Relaxed structures: Fm-3m TbAs(100) on P6/mmm TaB2(0001)

6 cells of TbAs(100) on 12 of TaB2(0001), with [01-3] along [11-20]; the film is strained by +1.9% and −4.8% in the plane and +0.7% along its normal. The learned potential PET-MAD placed the film on the substrate, for up to three pairs of terminations. DFT then relaxed up to 6 Å on each side of the interface, with the rest of the substrate held and the rest of the film rigid, and the same atoms of each slab alone.

The interface (24 As, 96 B, 48 Ta and 24 Tb atoms), relaxed in r2SCAN+rVV10:
192
Lattice="-9.2459 0 0 3.082 -10.6763 0 0 0 35.84" pbc="T T F"
B -4.622 -9.789 6.529
B -1.54 -9.789 6.529
B 1.542 -9.789 6.529
B -6.162 -8.899 6.529
B -3.08 -8.899 6.529
B 0.002 -8.899 6.529
B -6.163 -7.12 6.529
B -3.081 -7.12 6.529
B 0.001 -7.12 6.529
B -4.621 -6.23 6.529
B -1.539 -6.23 6.529
B 1.543 -6.23 6.529
B -7.704 -4.451 6.529
B -4.622 -4.451 6.529
B -1.54 -4.451 6.529
B -6.162 -3.561 6.529
B -3.08 -3.561 6.529
B 0.002 -3.561 6.529
B -6.163 -1.782 6.529
B -3.081 -1.782 6.529
B 0.001 -1.782 6.529
B -7.703 -0.891 6.529
B -4.621 -0.891 6.529
B -1.539 -0.891 6.529
Ta -4.623 -8.009 8.157
Ta -1.541 -8.009 8.157
Ta 1.541 -8.009 8.157
Ta -6.164 -5.34 8.157
Ta -3.082 -5.34 8.157
Ta 0 -5.34 8.157
Ta -7.705 -2.671 8.157
Ta -4.623 -2.671 8.157
Ta -1.541 -2.671 8.157
Ta -6.164 -0.002 8.157
Ta -3.082 -0.002 8.157
Ta 0 -0.002 8.157
B -4.624 -9.787 9.793
B -1.542 -9.787 9.793
B 1.54 -9.787 9.793
B -6.164 -8.897 9.793
B -3.082 -8.897 9.793
B 0 -8.897 9.793
B -6.165 -7.118 9.793
B -3.083 -7.118 9.793
B -0.001 -7.118 9.793
B -4.623 -6.228 9.793
B -1.541 -6.228 9.793
B 1.541 -6.228 9.793
B -7.706 -4.449 9.793
B -4.624 -4.449 9.793
B -1.542 -4.449 9.793
B -6.164 -3.559 9.793
B -3.082 -3.559 9.793
B 0 -3.559 9.793
B -6.165 -1.78 9.793
B -3.083 -1.78 9.793
B -0.001 -1.78 9.793
B -7.705 -0.89 9.793
B -4.623 -0.89 9.793
B -1.541 -0.89 9.793
Ta -4.623 -8.007 11.435
Ta -1.541 -8.007 11.435
Ta 1.541 -8.007 11.435
Ta -6.164 -5.338 11.435
Ta -3.082 -5.338 11.435
Ta 0 -5.338 11.435
Ta -7.705 -2.669 11.435
Ta -4.623 -2.669 11.435
Ta -1.541 -2.669 11.435
Ta -6.164 0 11.435
Ta -3.082 0 11.435
Ta 0 0 11.435
B -4.623 -9.787 13.09
B -1.541 -9.787 13.09
B 1.541 -9.787 13.09
B -6.164 -8.897 13.09
B -3.082 -8.897 13.09
B 0 -8.897 13.09
B -6.164 -7.117 13.09
B -3.082 -7.117 13.09
B 0 -7.117 13.09
B -4.623 -6.228 13.09
B -1.541 -6.228 13.09
B 1.541 -6.228 13.09
B -7.705 -4.448 13.09
B -4.623 -4.448 13.09
B -1.541 -4.448 13.09
B -6.164 -3.559 13.09
B -3.082 -3.559 13.09
B 0 -3.559 13.09
B -6.164 -1.779 13.09
B -3.082 -1.779 13.09
B 0 -1.779 13.09
B -7.705 -0.89 13.09
B -4.623 -0.89 13.09
B -1.541 -0.89 13.09
Ta -4.63 -8.006 14.739
Ta -1.554 -8.01 14.73
Ta 1.537 -7.994 14.733
Ta -6.171 -5.337 14.735
Ta -3.075 -5.341 14.734
Ta 0.001 -5.34 14.736
Ta -7.691 -2.667 14.729
Ta -4.615 -2.671 14.74
Ta -1.536 -2.684 14.732
Ta -9.242 -0.002 14.731
Ta -6.163 0 14.734
Ta -3.085 0 14.731
B -4.613 -9.793 16.417
B -1.561 -9.793 16.419
B 1.526 -9.773 16.369
B -6.182 -8.885 16.353
B -3.086 -8.91 16.431
B -0.023 -8.884 16.389
B -6.191 -7.098 16.404
B -3.084 -7.128 16.412
B -0.021 -7.103 16.434
B -4.632 -6.224 16.401
B 1.525 -6.212 16.444
B -4.612 -4.455 16.401
B -1.521 -4.47 16.443
B -7.705 -4.448 16.449
B -6.159 -3.552 16.41
B -3.052 -3.582 16.401
B 0.025 -3.578 16.433
B -6.158 -1.767 16.428
B -3.059 -1.795 16.351
B 0.026 -1.795 16.387
B -7.683 -0.886 16.419
B -4.631 -0.885 16.414
B -1.522 -0.906 16.367
B -1.537 -6.232 16.451
Ta 3.071 -10.653 17.867
Ta -4.686 -8.02 17.903
Ta 1.527 -8.025 17.932
Ta -4.558 -2.658 17.895
Ta -1.521 -2.658 17.925
Ta -3.067 -0.029 17.863
Ta -1.548 -8.033 17.967
Ta -3.119 -5.387 17.97
Ta -6.124 -5.29 17.976
Ta -7.691 -2.648 17.965
Ta 0.004 -5.342 18.106
Ta -6.162 -0.002 18.149
As -6.344 -8.974 19.989
As -2.888 -1.724 19.983
As -4.61 -5.361 20.302
As -0.885 -6.945 20.362
As 0.907 -3.756 20.353
Tb -0.318 -9.678 20.714
Tb -8.896 -1.021 20.714
Tb -3.575 -7.972 20.756
Tb -7.306 -6.381 20.76
Tb -1.913 -4.323 20.758
Tb -5.641 -2.748 20.754
As -6.15 -0.019 20.753
As -0.196 -9.784 23.541
Tb -4.601 -5.36 23.549
As 0.242 -0.935 23.542
Tb -6.616 -8.934 23.625
As -3.809 -8.015 23.586
Tb -0.982 -7.108 23.552
As -7.403 -6.27 23.567
As -1.799 -4.448 23.566
Tb 1.025 -3.61 23.554
As -5.391 -2.704 23.584
Tb -2.583 -1.784 23.627
Tb -6.141 -0.022 23.556
As -6.655 -8.918 26.447
As -1.005 -7.139 26.447
As -4.601 -5.36 26.447
As -8.196 -3.58 26.447
As -2.546 -1.801 26.447
As -6.141 -0.021 26.447
Tb -0.232 -9.809 26.477
Tb -3.827 -8.03 26.477
Tb -7.423 -6.25 26.477
Tb -1.772 -4.471 26.477
Tb -5.368 -2.692 26.477
Tb -8.964 -0.912 26.477
Tb -6.657 -8.918 29.278
Tb -1.007 -7.139 29.278
Tb -4.602 -5.359 29.278
Tb -8.198 -3.58 29.278
Tb -2.548 -1.8 29.278
Tb -6.143 -0.021 29.278
As -0.234 -9.807 29.432
As -3.829 -8.028 29.432
As -7.425 -6.249 29.432
As -1.775 -4.469 29.432
As -5.37 -2.69 29.432
As -8.966 -0.91 29.432

The strained slab of Fm-3m TbAs(100) alone (24 As and 24 Tb atoms), relaxed in r2SCAN+rVV10:
48
Lattice="-9.2459 0 0 3.082 -10.6763 0 0 0 22.4" pbc="T T F"
As -6.58 -9.003 6.777
As -0.929 -7.224 6.777
As -4.525 -5.444 6.777
As -8.121 -3.665 6.777
As -2.47 -1.885 6.777
As -6.066 -0.106 6.777
Tb -0.161 -9.893 6.934
Tb -3.756 -8.114 6.934
Tb -7.352 -6.334 6.934
Tb -1.702 -4.555 6.934
Tb -5.297 -2.775 6.934
Tb -8.893 -0.996 6.934
Tb -6.578 -9.005 9.729
Tb -0.928 -7.226 9.729
Tb -4.524 -5.446 9.729
Tb -8.119 -3.667 9.729
Tb -2.469 -1.888 9.729
Tb -6.065 -0.108 9.729
As -0.158 -9.893 9.769
As -3.754 -8.114 9.769
As -7.349 -6.334 9.769
As -1.699 -4.555 9.769
As -5.295 -2.776 9.769
As -8.89 -0.996 9.769
As -6.578 -9.009 12.638
As -0.928 -7.229 12.638
As -4.524 -5.45 12.638
As -8.119 -3.671 12.638
As -2.469 -1.891 12.638
As -6.064 -0.112 12.638
Tb -0.154 -9.9 12.668
Tb -3.75 -8.12 12.668
Tb -7.346 -6.341 12.668
Tb -1.695 -4.561 12.668
Tb -5.291 -2.782 12.668
Tb -8.887 -1.003 12.668
Tb -6.58 -9.008 15.47
Tb -0.93 -7.229 15.47
Tb -4.525 -5.45 15.47
Tb -8.121 -3.67 15.47
Tb -2.471 -1.891 15.47
Tb -6.066 -0.112 15.47
As -0.157 -9.898 15.623
As -3.752 -8.118 15.623
As -7.348 -6.339 15.623
As -1.698 -4.56 15.623
As -5.293 -2.78 15.623
As -8.889 -1.001 15.623

The interface (24 As, 96 B, 48 Ta and 24 Tb atoms), relaxed in r2SCAN+rVV10:
192
Lattice="-9.2459 0 0 3.082 -10.6763 0 0 0 35.84" pbc="T T F"
Ta -4.625 -8.008 6.572
Ta -1.543 -8.008 6.572
Ta 1.539 -8.008 6.572
Ta -6.166 -5.339 6.572
Ta -3.084 -5.339 6.572
Ta -0.002 -5.339 6.572
Ta -7.707 -2.67 6.572
Ta -4.625 -2.67 6.572
Ta -1.543 -2.67 6.572
Ta -6.166 -0.001 6.572
Ta -3.084 -0.001 6.572
Ta -0.002 -0.001 6.572
B -4.624 -9.786 8.124
B -1.542 -9.786 8.124
B 1.54 -9.786 8.124
B -6.166 -8.898 8.124
B -3.084 -8.898 8.124
B -0.002 -8.898 8.124
B -6.165 -7.117 8.124
B -3.083 -7.117 8.124
B -0.001 -7.117 8.124
B -4.625 -6.229 8.124
B -1.543 -6.229 8.124
B 1.539 -6.229 8.124
B -7.706 -4.448 8.124
B -4.625 -4.448 8.124
B -1.542 -4.448 8.124
B -6.166 -3.56 8.124
B -3.084 -3.56 8.124
B -0.002 -3.56 8.124
B -6.165 -1.779 8.124
B -3.083 -1.779 8.124
B -0.001 -1.779 8.124
B -7.707 -0.891 8.124
B -4.625 -0.891 8.124
B -1.543 -0.891 8.124
Ta -4.623 -8.008 9.79
Ta -1.541 -8.008 9.79
Ta 1.541 -8.008 9.79
Ta -6.164 -5.339 9.79
Ta -3.082 -5.339 9.79
Ta 0 -5.339 9.79
Ta -7.705 -2.67 9.79
Ta -4.623 -2.67 9.79
Ta -1.541 -2.67 9.79
Ta -6.164 -0.001 9.79
Ta -3.082 -0.001 9.79
Ta 0 -0.001 9.79
B -4.623 -9.787 11.446
B -1.541 -9.787 11.446
B 1.541 -9.787 11.446
B -6.164 -8.897 11.446
B -3.082 -8.897 11.446
B 0 -8.897 11.446
B -6.164 -7.117 11.446
B -3.082 -7.117 11.446
B 0 -7.117 11.446
B -4.623 -6.228 11.446
B -1.541 -6.228 11.446
B 1.541 -6.228 11.446
B -7.705 -4.448 11.446
B -4.623 -4.448 11.446
B -1.541 -4.448 11.446
B -6.164 -3.559 11.446
B -3.082 -3.559 11.446
B 0 -3.559 11.446
B -6.164 -1.779 11.446
B -3.082 -1.779 11.446
B 0 -1.779 11.446
B -7.705 -0.89 11.446
B -4.623 -0.89 11.446
B -1.541 -0.89 11.446
Ta -4.623 -8.007 13.101
Ta -1.541 -8.007 13.101
Ta 1.541 -8.007 13.101
Ta -6.164 -5.338 13.101
Ta -3.082 -5.338 13.101
Ta 0 -5.338 13.101
Ta -7.705 -2.669 13.101
Ta -4.623 -2.669 13.101
Ta -1.541 -2.669 13.101
Ta -6.164 0 13.101
Ta -3.082 0 13.101
Ta 0 0 13.101
B -4.633 -9.789 14.743
B -1.534 -9.789 14.734
B -3.089 -8.894 14.734
B 0.01 -8.893 14.743
B -3.086 -7.109 14.742
B 0.001 -7.114 14.746
B -6.163 -1.783 14.75
B -7.705 -0.893 14.746
B -4.619 -0.897 14.742
B 1.543 -9.787 14.767
B -6.166 -8.896 14.767
B -6.165 -7.107 14.776
B -4.624 -6.221 14.779
B -1.542 -6.223 14.75
B 1.543 -6.218 14.779
B -7.71 -4.446 14.766
B -4.626 -4.45 14.769
B -1.534 -4.437 14.783
B -6.17 -3.569 14.783
B -3.079 -3.556 14.769
B 0.006 -3.56 14.766
B -3.08 -1.785 14.78
B -0.002 -1.789 14.779
B -1.54 -0.899 14.776
Ta -3.079 -10.669 16.303
Ta -1.543 -8.013 16.303
Ta -0.011 -10.661 16.386
Ta -4.611 -8.021 16.386
Ta 1.542 -7.998 16.393
Ta -6.17 -5.341 16.445
Ta -3.067 -5.325 16.39
Ta 0.003 -5.343 16.404
Ta -7.706 -2.662 16.404
Ta -4.637 -2.68 16.39
Ta -1.534 -2.665 16.446
Ta -0.001 -0.008 16.394
B -4.623 -9.792 18.045
B 1.541 -9.78 18.012
B -6.163 -8.901 18.012
B 0.002 -8.889 18.046
B -3.079 -7.119 18.037
B -0.038 -7.142 17.988
B -1.552 -6.262 17.994
B -4.611 -6.235 18.021
B -4.603 -4.464 18.027
B -7.707 -4.434 17.991
B 0.004 -3.57 17.991
B -3.101 -3.541 18.029
B -3.093 -1.77 18.023
B -6.152 -1.744 17.996
B -7.666 -0.863 17.988
B -4.624 -0.886 18.037
B -1.554 -9.782 18.055
B -3.068 -8.899 18.055
B -6.137 -7.145 18.073
B -1.567 -0.86 18.073
B 1.539 -6.222 18.217
B -1.548 -4.448 18.244
B -6.155 -3.558 18.245
B 0.004 -1.784 18.219
Tb -1.4 -7.702 20.256
Tb -6.303 -0.288 20.255
As 1.51 -6.654 20.41
As 0.031 -1.334 20.41
As -1.986 -4.901 20.47
Tb 0.773 -3.993 20.536
As -5.716 -3.086 20.472
Tb 2.314 -9.331 20.576
Tb -4.891 -5.784 20.563
Tb -2.811 -2.203 20.566
As -0.449 -10.247 20.764
As -4.172 -8.418 20.764
As -1.269 -7.538 23.434
As -6.43 -0.445 23.435
Tb -0.528 -10.216 23.515
As 2.314 -9.33 23.478
Tb -4.089 -8.444 23.515
Tb 1.522 -6.663 23.467
As -4.87 -5.758 23.479
Tb -2.041 -4.888 23.451
As 0.773 -3.992 23.457
Tb -5.659 -3.096 23.452
As -2.829 -2.225 23.48
Tb 0.024 -1.321 23.467
As -0.512 -10.219 26.362
Tb 2.316 -9.331 26.392
As -4.108 -8.44 26.362
Tb -1.28 -7.551 26.392
As 1.542 -6.66 26.362
Tb -4.875 -5.772 26.392
As -2.053 -4.881 26.362
Tb 0.775 -3.993 26.392
As -5.649 -3.102 26.362
Tb -2.821 -2.213 26.392
As 0.001 -1.322 26.362
Tb -6.417 -0.434 26.392
Tb -0.514 -10.219 29.194
Tb -4.11 -8.44 29.194
Tb 1.541 -6.66 29.194
Tb -2.055 -4.881 29.194
Tb -5.651 -3.102 29.194
Tb 0 -1.322 29.194
As 2.313 -9.329 29.347
As -1.282 -7.55 29.347
As -4.878 -5.77 29.347
As 0.773 -3.991 29.347
As -2.823 -2.212 29.347
As -6.419 -0.432 29.347
